Relaxed structures: Pd3Ag2S

One point defect at a time was put into Pd3Ag2S: Pd-on-S antisite; S-on-Pd antisite; Ag-on-Pd antisite. The perfect cell has 24 atoms. Its lattice was held, and the atoms relaxed.

Pd3Ag2S (P4132), relaxed in PBEsol (VASP):
{"group": "P4_132", "cell": {"a": 7.196}, "sites": [["Ag", "8c", 0.0559, 0.0559, 0.0559], ["Pd", "12d", 0.0581, 0.875, 0.6919], ["S", "4a", 0.125, 0.625, 0.875]]}

A neutral Pd-on-S antisite in Pd3Ag2S (P4132), 24-atom cell, relaxed in r2SCAN (VASP):
{"group": "R32", "cell": {"a": 10.306, "c": 12.622}, "sites": [["Ag", "6c", 0, 0, 0.3317], ["Ag", "18f", 0.0159, 0.5519, 0.389], ["Pd", "3a", 0, 0, 0], ["Pd", "9d", 0, 0.4419, 0], ["Pd", "9e", 0, 0.8143, 0.5], ["Pd", "18f", 0.0683, 0.1843, 0.1515], ["S", "9e", 0, 0.2532, 0.5]]}

A neutral Pd-on-S antisite in Pd3Ag2S (P4132), 24-atom cell, relaxed in PBEsol (VASP):
{"group": "R32", "cell": {"a": 10.177, "c": 12.464}, "sites": [["Ag", "6c", 0, 0, 0.3331], ["Ag", "18f", 0.0149, 0.549, 0.388], ["Pd", "3a", 0, 0, 0], ["Pd", "9d", 0, 0.4451, 0], ["Pd", "9e", 0, 0.8129, 0.5], ["Pd", "18f", 0.0703, 0.1846, 0.1514], ["S", "9e", 0, 0.2541, 0.5]]}

A neutral S-on-Pd antisite in Pd3Ag2S (P4132), 24-atom cell, relaxed in r2SCAN (VASP):
24
Lattice="7.2874 0 0 0 7.2874 0 0 0 7.2874" pbc="T T T"
Ag 0.34 0.393 0.167
Pd 6.371 5.078 0.48
Pd 1.451 3.235 0.896
S 4.555 6.436 0.97
Ag 5.875 2.247 1.425
Pd 3.206 0.957 1.47
Ag 1.482 5.633 2.214
Pd 4.132 4.564 2.253
S 0.911 0.694 2.515
S 2.726 2.876 2.831
Pd 5.903 6.936 2.779
Ag 6.848 4.022 3.311
Pd 4.555 2.268 4.089
Ag 3.234 6.891 4.069
S 6.383 1.009 4.698
Pd 2.319 4.176 4.659
Ag 5.055 5.102 5.095
Pd 0.37 6.362 5.057
Ag 2.261 1.489 5.844
Pd 6.79 2.837 5.997
Pd 4.977 0.431 6.386
S 0.911 4.596 6.417
Ag 4.054 3.273 6.924
Pd 2.738 5.946 6.9

A neutral S-on-Pd antisite in Pd3Ag2S (P4132), 24-atom cell, relaxed in PBEsol (VASP):
24
Lattice="7.196 0 0 0 7.196 0 0 0 7.196" pbc="T T T"
Ag 0.328 0.369 0.197
Pd 6.305 4.997 0.488
Pd 1.392 3.171 0.898
S 4.498 6.341 0.944
Pd 3.141 0.93 1.416
Ag 5.772 2.195 1.43
Pd 4.079 4.495 2.239
Ag 1.471 5.594 2.168
S 0.9 0.736 2.535
Pd 5.854 6.813 2.729
S 2.667 2.81 2.8
Ag 6.787 3.968 3.275
Ag 3.223 6.827 3.994
Pd 4.498 2.255 4.054
S 6.328 1.001 4.609
Pd 2.321 4.149 4.585
Ag 5.018 5.053 5.048
Pd 0.407 6.295 4.97
Ag 2.208 1.476 5.767
Pd 6.674 2.786 5.948
Pd 4.916 0.44 6.294
S 0.9 4.517 6.316
Pd 2.691 5.885 6.796
Ag 3.977 3.249 6.852

A neutral Ag-on-Pd antisite in Pd3Ag2S (P4132), 24-atom cell, relaxed in r2SCAN (VASP):
24
Lattice="7.2874 0 0 0 7.2874 0 0 0 7.2874" pbc="T T T"
Ag 0.405 0.387 0.349
Pd 6.38 5.067 0.436
Pd 1.42 3.209 0.904
S 4.555 6.396 0.931
Pd 3.255 0.927 1.45
Ag 5.889 2.25 1.379
Pd 4.085 4.575 2.225
Ag 1.417 5.815 2.209
S 2.769 2.8 2.742
Pd 5.854 6.915 2.749
Ag 0.911 1.228 3.05
Ag 6.846 4.071 3.231
Pd 4.555 2.262 4.084
Ag 3.22 6.845 4.072
S 6.34 0.92 4.622
Pd 2.205 4.057 4.584
Pd 0.402 6.37 5.031
Ag 5.053 5.051 5.067
Ag 2.263 1.409 5.893
Pd 6.904 2.762 5.879
Pd 5.024 0.403 6.397
S 0.911 4.582 6.404
Ag 4.056 3.245 6.873
Pd 2.729 5.902 6.889

A neutral Ag-on-Pd antisite in Pd3Ag2S (P4132), 24-atom cell, relaxed in PBEsol (VASP):
24
Lattice="7.196 0 0 0 7.196 0 0 0 7.196" pbc="T T T"
Ag 0.375 0.365 0.333
Pd 6.312 4.978 0.457
Pd 1.378 3.147 0.891
S 4.498 6.304 0.907
Pd 3.197 0.914 1.399
Ag 5.791 2.201 1.392
Pd 4.064 4.513 2.23
Ag 1.424 5.731 2.164
S 2.73 2.76 2.7
Pd 5.798 6.796 2.713
Ag 0.9 1.212 3.011
Ag 6.798 3.991 3.219
Pd 4.498 2.246 4.045
Ag 3.204 6.789 4
Pd 2.228 4.042 4.521
S 6.265 0.901 4.559
Pd 0.421 6.288 4.946
Ag 5.014 5.011 5.024
Ag 2.197 1.42 5.79
Pd 6.767 2.722 5.841
Pd 4.931 0.431 6.312
S 0.9 4.511 6.31
Ag 3.981 3.225 6.81
Pd 2.683 5.854 6.777
